Relaxed structures: Au(001) on LaAlO3(11−20) (rhombohedral perovskite structure)

The metal film is strained to fit the substrate, and the learned potential PET-MAD placed it. DFT then relaxed the substrate's upper half and the film's two nearest planes, with the rest of the film rigid.

The strained film alone (36 Au atoms), relaxed in r2SCAN+rVV10:
36
Lattice="-7.5501 -5.3435 0 7.5774 -5.3435 0 0 0 29.181" pbc="T T F"
Au -1.136 -9.175 17.612
Au 1.409 -7.363 17.612
Au -2.775 -6.742 17.612
Au 3.936 -5.554 17.616
Au -0.305 -5.012 17.617
Au -4.45 -4.357 17.616
Au 2.214 -3.214 17.613
Au -1.973 -2.621 17.608
Au 0.504 -0.873 17.611
Au 0.991 -9.459 19.491
Au 3.505 -7.642 19.515
Au -0.69 -7.089 19.513
Au -4.907 -6.459 19.488
Au 6.015 -5.885 19.526
Au 1.816 -5.287 19.508
Au -2.385 -4.689 19.53
Au 4.323 -3.483 19.511
Au 0.126 -2.929 19.516
Au -1.116 -9.146 21.446
Au 1.401 -7.365 21.446
Au -2.803 -6.772 21.446
Au 3.918 -5.584 21.446
Au -0.286 -4.99 21.446
Au -4.49 -4.397 21.446
Au 2.231 -3.209 21.446
Au -1.973 -2.616 21.446
Au 0.544 -0.834 21.446
Au 0.986 -9.443 23.496
Au 3.503 -7.662 23.496
Au -0.701 -7.068 23.496
Au -4.904 -6.475 23.496
Au 6.019 -5.881 23.496
Au 1.816 -5.287 23.496
Au -2.388 -4.694 23.496
Au 4.333 -3.506 23.496
Au 0.129 -2.912 23.496

The substrate's slab alone (16 Al, 16 La and 48 O atoms), relaxed in r2SCAN+rVV10:
80
Lattice="-7.5501 -5.3435 0 7.5774 -5.3435 0 0 0 29.181" pbc="T T F"
O 0.038 -7.019 5.5
O -3.793 -3.673 5.5
O 3.771 -3.673 5.5
O 0.024 -1.675 5.5
La -1.871 -8.017 6.418
O -1.878 -5.346 6.412
O 5.686 -5.346 6.412
La -1.884 -2.674 6.418
La 1.911 -8.018 6.457
O -5.66 -5.345 6.539
O 1.904 -5.345 6.539
La 1.898 -2.674 6.457
Al -0.005 -5.563 6.594
Al -3.751 -5.128 6.594
Al 3.813 -5.128 6.594
Al -0.018 -0.22 6.594
O -0.029 -9.258 7.616
O -3.713 -6.776 7.615
O 3.851 -6.776 7.615
O -0.043 -3.914 7.616
O -0.05 -6.543 8.091
O -3.705 -4.147 8.091
O 3.859 -4.147 8.091
O -0.064 -1.2 8.091
O 1.911 -8.016 9.063
O 1.897 -2.672 9.063
Al 0.033 -8.022 9.187
Al 3.789 -8.01 9.187
La -5.66 -5.345 9.209
La -1.877 -5.345 9.22
La 1.904 -5.345 9.209
La 5.687 -5.345 9.22
Al 0.019 -2.679 9.187
Al 3.776 -2.667 9.187
O -1.871 -8.016 9.293
O -1.885 -2.672 9.293
O 0.13 -9.426 10.464
O -3.871 -6.605 10.464
O 3.693 -6.605 10.464
O 0.116 -4.082 10.464
O 0.123 -6.754 10.614
O -3.878 -3.933 10.614
O 3.686 -3.933 10.614
O 0.109 -1.411 10.614
O -1.878 -5.344 11.786
O 5.686 -5.344 11.786
La -1.871 -8.016 11.858
La 1.911 -8.017 11.869
Al -7.537 -5.35 11.891
Al 0.026 -5.35 11.891
Al -3.781 -5.338 11.891
Al 3.782 -5.338 11.891
La -1.885 -2.673 11.858
La 1.897 -2.673 11.869
O -5.659 -5.344 12.015
O 1.904 -5.344 12.015
O -0.044 -9.214 12.986
O -3.699 -6.818 12.986
O 3.865 -6.818 12.986
O -0.057 -3.871 12.986
O -0.035 -6.585 13.462
O -3.72 -4.104 13.462
O 3.844 -4.104 13.462
O -0.049 -1.242 13.462
Al 0.002 -8.235 14.483
O 1.911 -8.018 14.538
Al -3.744 -7.799 14.483
Al 3.82 -7.799 14.483
Al -0.011 -2.891 14.483
O 1.897 -2.674 14.538
La -5.66 -5.345 14.621
La 1.904 -5.345 14.621
O -1.871 -8.016 14.664
La -1.878 -5.346 14.659
La 5.686 -5.346 14.659
O -1.885 -2.672 14.664
O 0.044 -9.69 15.577
O -3.786 -6.344 15.577
O 3.777 -6.344 15.577
O 0.03 -4.346 15.577

The strained film alone (36 Au atoms), relaxed in r2SCAN+rVV10:
36
Lattice="-7.5501 -5.3435 0 7.5774 -5.3435 0 0 0 29.181" pbc="T T F"
Au -1.643 -9.391 18.05
Au 0.874 -7.61 18.05
Au -3.33 -7.016 18.05
Au 3.391 -5.829 18.05
Au -0.813 -5.235 18.05
Au -5.017 -4.641 18.05
Au 1.704 -3.454 18.05
Au -2.5 -2.86 18.05
Au 0.017 -1.079 18.05
Au 0.46 -9.687 19.953
Au 2.977 -7.905 19.953
Au -1.227 -7.312 19.953
Au -5.43 -6.718 19.953
Au 5.494 -6.124 19.953
Au 1.29 -5.531 19.953
Au -2.913 -4.937 19.953
Au 3.807 -3.749 19.953
Au -0.397 -3.156 19.953
Au -1.638 -9.386 21.885
Au 0.879 -7.605 21.885
Au -3.324 -7.011 21.885
Au 3.396 -5.823 21.885
Au -0.808 -5.23 21.885
Au -5.011 -4.636 21.885
Au 1.709 -3.449 21.885
Au -2.495 -2.855 21.885
Au 0.022 -1.074 21.885
Au 0.464 -9.683 23.935
Au 2.981 -7.901 23.935
Au -1.223 -7.308 23.935
Au -5.426 -6.714 23.935
Au 5.498 -6.12 23.935
Au 1.294 -5.527 23.935
Au -2.91 -4.933 23.935
Au 3.811 -3.745 23.935
Au -0.393 -3.152 23.935
